Relaxed structures: CaSnO3/PbSn0.25Ti0.75O3 on SrTiO3(001)

Each layer is strained to the substrate's lattice, and an alloy is one ordered cell. In a superlattice, the layers' middles were held while the interfaces relaxed.

A superlattice of the two layers (Ca11O72Pb13Sn14Ti10), relaxed in r2SCAN:
120
Lattice="5.524 0 0 0 5.524 0 0.0077 -0.0399 48.1746" pbc="T T T"
Sn 0.014 5.495 0.033
Ti 2.716 2.723 0.088
O 3.91 1.228 0.334
O 4.321 3.913 0.345
Ca 5.477 2.528 1.927
Ca 2.813 5.267 1.925
O 0.512 0.174 2.018
O 2.296 2.897 1.964
O 3.831 1.079 3.55
O 4.441 3.847 3.54
Sn 5.509 0.001 3.994
Sn 2.773 2.757 3.99
O 1.091 1.661 4.41
O 1.668 4.415 4.398
Ca 2.689 0.265 5.97
O 3.323 2.565 5.98
Ca 0.071 3.029 5.977
O 4.963 5.325 5.981
O 1.089 1.664 7.545
O 1.673 4.426 7.545
Sn 5.524 0 7.974
Sn 2.762 2.762 7.974
O 3.851 1.098 8.404
O 4.435 3.86 8.404
O 0.557 0.194 9.968
Ca 5.46 2.492 9.968
O 2.205 2.956 9.968
Ca 2.826 5.254 9.968
O 3.851 1.098 11.532
O 4.435 3.86 11.532
Sn 5.524 0 11.961
Sn 2.762 2.762 11.961
O 1.089 1.664 12.391
O 1.673 4.426 12.391
Ca 2.698 0.27 13.955
O 3.319 2.568 13.955
Ca 0.064 3.032 13.955
O 4.967 5.33 13.955
O 1.091 1.66 15.498
O 1.671 4.426 15.522
Sn 5.518 0.006 15.938
Sn 2.761 2.757 15.94
O 3.844 1.092 16.371
O 4.434 3.861 16.378
O 0.54 0.213 17.921
O 2.213 2.928 17.921
Ca 2.813 5.241 17.937
Ca 5.457 2.515 17.956
O 3.843 1.103 19.526
O 4.403 3.875 19.535
Sn 0.006 0.004 19.898
Sn 2.733 2.743 19.921
O 1.679 4.444 20.187
O 1.004 1.737 20.316
O 5.191 5.342 21.936
Pb 2.746 0.112 21.994
O 3.163 2.754 21.984
Ca 0.017 2.957 22.049
O 1.183 1.648 23.708
O 1.57 4.261 23.789
Ti 2.8 2.797 23.934
Sn 5.524 0.039 23.966
O 4.328 3.9 24.127
O 3.891 1.211 24.151
O 2.595 2.687 26
Pb 0.03 2.868 26.031
O 0.166 5.45 26.026
Pb 2.791 0.14 26.073
O 4.152 1.323 27.912
O 4.129 4.089 27.915
Ti 0.024 0.07 27.994
Ti 2.751 2.842 27.979
O 1.424 1.276 28.072
O 1.33 4.036 28.07
Pb 2.794 0.116 29.974
O 2.851 2.681 30.002
Pb 5.486 2.849 29.967
O 5.421 5.444 29.958
Sn 5.527 -0.015 32.024
O 1.174 1.645 32
Ti 2.765 2.747 32.024
O 4.356 3.848 32.047
O 1.663 4.337 31.99
O 3.866 1.156 32.057
Pb 2.758 -0.026 34.095
Pb 0.017 2.744 34.094
O 2.72 2.755 34.055
O 0.054 5.494 34.093
O 4.231 1.444 36.028
O 4.062 4.205 36.04
Ti 5.528 -0.021 36.061
O 1.47 1.276 36.083
Ti 2.766 2.741 36.061
O 1.302 4.037 36.094
Pb 2.775 -0.017 38.028
O 5.478 -0.013 38.029
Pb 5.515 2.737 38.028
O 2.813 2.726 38.068
O 1.671 4.345 40.047
Sn 0.008 -0.03 40.102
O 3.884 1.169 40.148
O 1.167 1.649 40.057
Ti 2.774 2.72 40.11
O 4.34 3.862 40.15
O 2.652 2.814 42.13
O 0.141 0.054 42.18
Pb 0.064 2.621 42.167
Pb 2.737 5.33 42.157
O 4.19 1.439 44.062
O 4.136 4.194 44.061
Ti 5.513 5.418 44.149
O 1.38 1.432 44.246
Ti 2.793 2.642 44.186
O 1.405 4.195 44.244
O 5.353 0.057 46.142
Pb 5.526 2.618 46.092
Pb 2.749 5.342 46.098
O 2.956 2.801 46.151
O 1.172 1.64 48.009
O 1.699 4.344 48.011
